Relaxed structures: R-3c RhF3(01-12) on P2/c InTaO4(010)

1 cell of RhF3(01-12) on 1 of InTaO4(010), with [2-1-10] along [100]; the film is strained by +0.4% and −3.2% in the plane and +0.4% along its normal. The learned potential PET-MAD placed the film on the substrate, for up to three pairs of terminations. DFT then relaxed up to 6 Å on each side of the interface, with the rest of the substrate held and the rest of the film rigid, and the same atoms of each slab alone.

The interface (42 F, 8 In, 32 O, 14 Rh and 8 Ta atoms), relaxed in r2SCAN+rVV10:
104
Lattice="4.8373 0 0 0.1197 5.1607 0 0 0 60.48" pbc="T T F"
O 3.59 0.309 6.638
O 1.304 2.278 6.638
In 4.924 3.875 7.176
Ta 2.445 1.293 7.757
O 3.54 2.853 8.276
O 1.474 4.894 8.276
O 3.467 0.305 9.425
O 1.427 2.276 9.423
Ta 2.508 3.87 9.871
In 0.03 1.29 10.677
O 3.744 3.086 11.051
O 1.271 4.654 11.05
O 3.685 0.511 12.405
O 1.212 2.07 12.405
In 0.09 3.87 12.746
Ta 2.449 1.29 13.606
O 3.526 2.906 14.018
O 1.491 4.835 14.018
O 3.466 0.326 15.198
O 1.431 2.255 15.198
Ta 2.508 3.87 15.611
In 0.03 1.29 16.47
O 3.745 3.091 16.811
O 1.272 4.65 16.811
O 3.685 0.511 18.187
O 1.212 2.07 18.187
In 0.09 3.87 18.528
Ta 2.449 1.29 19.387
O 3.526 2.906 19.799
O 1.491 4.835 19.799
O 3.466 0.326 20.98
O 1.431 2.255 20.98
Ta 2.508 3.87 21.392
In 0.03 1.29 22.252
O 3.745 3.091 22.593
O 1.272 4.65 22.593
O 3.697 0.512 23.914
O 1.213 2.079 23.98
In 4.884 3.858 24.335
Ta 2.445 1.241 25.122
O 1.577 4.755 25.476
O 3.636 2.773 25.713
O 3.515 0.174 26.592
O 1.538 2.198 26.819
Ta 2.516 3.875 27.277
In 4.74 1.328 27.756
O 1.078 4.682 27.998
O 3.701 2.985 28.643
F 3.038 0.365 29.075
F 0.434 1.275 29.959
F 1.321 3.734 30.25
Rh 4.387 2.933 30.615
Rh 2.007 0.307 30.741
F 2.79 2.008 31.288
F 3.693 4.575 31.415
F 1.034 0.196 32.465
F 0.317 2.723 32.457
F 3.491 0.833 33.639
F 2.683 3.399 33.6
Rh 4.317 2.522 34.243
Rh 1.958 5.101 34.253
F 1.103 1.635 34.898
F 0.312 4.202 34.867
F 3.483 2.318 36.032
F 2.784 4.884 36.035
F 0.205 0.398 37.163
F 1.116 2.992 37.197
Rh 4.308 2.088 37.822
Rh 1.948 4.668 37.822
F 2.661 1.185 38.445
F 3.571 3.778 38.477
F 0.295 1.866 39.614
F 1.115 4.461 39.61
F 2.673 2.541 40.742
F 3.584 5.135 40.775
Rh 4.297 1.65 41.401
Rh 1.939 4.231 41.401
F 0.292 3.327 42.024
F 1.083 0.76 42.055
F 3.463 1.443 43.189
F 2.763 4.009 43.193
F 0.304 4.684 44.32
F 1.095 2.117 44.354
Rh 4.288 1.213 44.979
Rh 1.928 3.793 44.979
F 2.64 0.309 45.602
F 3.551 2.903 45.634
F 0.275 0.991 46.771
F 1.094 3.586 46.767
F 2.653 1.666 47.899
F 3.564 4.26 47.932
Rh 4.279 0.779 48.561
Rh 1.922 3.359 48.555
F 0.274 2.461 49.172
F 1.186 5.051 49.209
F 3.427 0.575 50.343
F 2.711 3.123 50.342
F 0.202 3.834 51.474
F 0.993 1.253 51.551
Rh 4.162 0.362 52.159
Rh 1.805 2.943 52.152
F 2.654 4.604 52.82
F 3.381 2.018 52.866
F 0.996 2.786 53.838

The strained slab of R-3c RhF3(01-12) alone (42 F and 14 Rh atoms), relaxed in r2SCAN+rVV10:
56
Lattice="4.8373 0 0 0.1197 5.1607 0 0 0 38.4" pbc="T T F"
F 2.795 0.532 6.791
F 0.386 1.282 7.764
F 1.228 3.848 7.817
Rh 1.963 0.349 8.469
Rh 4.444 2.93 8.479
F 2.781 2.037 9.08
F 3.68 4.607 9.163
F 1.042 0.159 10.274
F 0.352 2.707 10.267
F 3.498 0.825 11.439
F 2.696 3.389 11.401
Rh 4.324 2.51 12.046
Rh 1.965 5.09 12.049
F 1.114 1.624 12.7
F 0.323 4.191 12.669
F 3.494 2.307 13.834
F 2.794 4.872 13.837
F 0.215 0.387 14.965
F 1.126 2.98 14.998
Rh 4.319 2.076 15.624
Rh 1.959 4.657 15.624
F 2.671 1.173 16.247
F 3.582 3.767 16.279
F 0.306 1.854 17.416
F 1.125 4.449 17.412
F 2.684 2.529 18.544
F 3.595 5.123 18.577
Rh 4.307 1.639 19.203
Rh 1.95 4.219 19.203
F 0.302 3.316 19.826
F 1.093 0.749 19.857
F 3.474 1.431 20.991
F 2.774 3.997 20.994
F 0.315 4.672 22.122
F 1.106 2.105 22.156
Rh 4.298 1.201 22.781
Rh 1.938 3.781 22.781
F 2.651 0.298 23.404
F 3.562 2.891 23.436
F 0.285 0.979 24.573
F 1.105 3.574 24.569
F 2.664 1.654 25.701
F 3.574 4.248 25.734
Rh 4.29 0.767 26.363
Rh 1.932 3.347 26.357
F 0.285 2.45 26.974
F 1.197 5.04 27.011
F 3.438 0.563 28.145
F 2.721 3.111 28.144
F 0.212 3.823 29.276
F 1.003 1.242 29.353
Rh 4.173 0.35 29.961
Rh 1.816 2.931 29.953
F 2.665 4.592 30.622
F 3.392 2.006 30.668
F 1.007 2.774 31.64
